Monoclinic Zn3NCl2I from first principles

This crystal was built from Zn3PCl2I (Pm; itself a constructed crystal) by replacing P by N.

Method
r2SCAN: meta-GGA DFT (our DFT code), gave the structure
HSE06: hybrid DFT (our DFT code), at the r2SCAN geometry
PBEsol: plane-wave DFT (our DFT code), relaxed for itself

Computing times, on virtual CPUs of a shared AMD EPYC server
Method | k-points | One run
r2SCAN (our DFT code) | 4×6×4 | 53 s on 1 CPU
PBEsol (our DFT code) | 4×6×4 | 25 s on 1 CPU
GLLB-SC (GPAW) | 4×6×4 | not given
HSE06 (our DFT code) | 2×4×2 | 40 s on 1 CPU
DD-RSH-CAM (our DFT code) | 2×4×2 | 52 s on 1 CPU
One run is the wall time to compute the 7-atom cell from scratch, at fixed geometry with those k-points, plus any analysis of its bands, orbitals and charges, which differs between methods. One run of DD-RSH-CAM (our DFT code) leaves out the run for its permittivity.

Spin-orbit coupling is left out of the properties listed below, though the crystal holds I. The formation energy's elemental references include the I2 molecule.

Structure
Monoclinic, Pm (No. 6), with a = 6.158 Å, b = 3.648 Å, c = 6.921 Å, β = 91.5°
N 1a (0.127, 0, 0.718)
Cl 1a (0.640, 0, 0.009), 1b (0.119, 1/2, 0.175)
Zn 1a (0.018, 0, 0.980), 1a (0.440, 0, 0.727), 1b (0.049, 1/2, 0.642)
I 1b (0.625, 1/2, 0.500)

Properties
Property | r2SCAN | HSE06 | PBEsol
Band gap (eV) | 1.90 | 2.60 | 1.37
Formation energy (eV/atom) | −0.767 | n/a | −0.648
Volume per atom (Å³) | 22.20 | n/a | 21.30
Mean static permittivity | 7.8 | n/a | 8.7
Bulk modulus (GPa) | n/a | n/a | 27
Harmonic-mean electron mass (m_e) | 0.288 | n/a | 0.249

In r2SCAN the gap is direct; the valence edge is mainly I p; the conduction edge is mainly Zn s. The hybrid DD-RSH-CAM in our DFT code disagrees on the band gap, giving 3.48 eV. TASK in the program GPAW has no result, as it didn't converge within the allowed steps.

Stability
At 0 K, r2SCAN finds no imaginary vibration at the zone centre.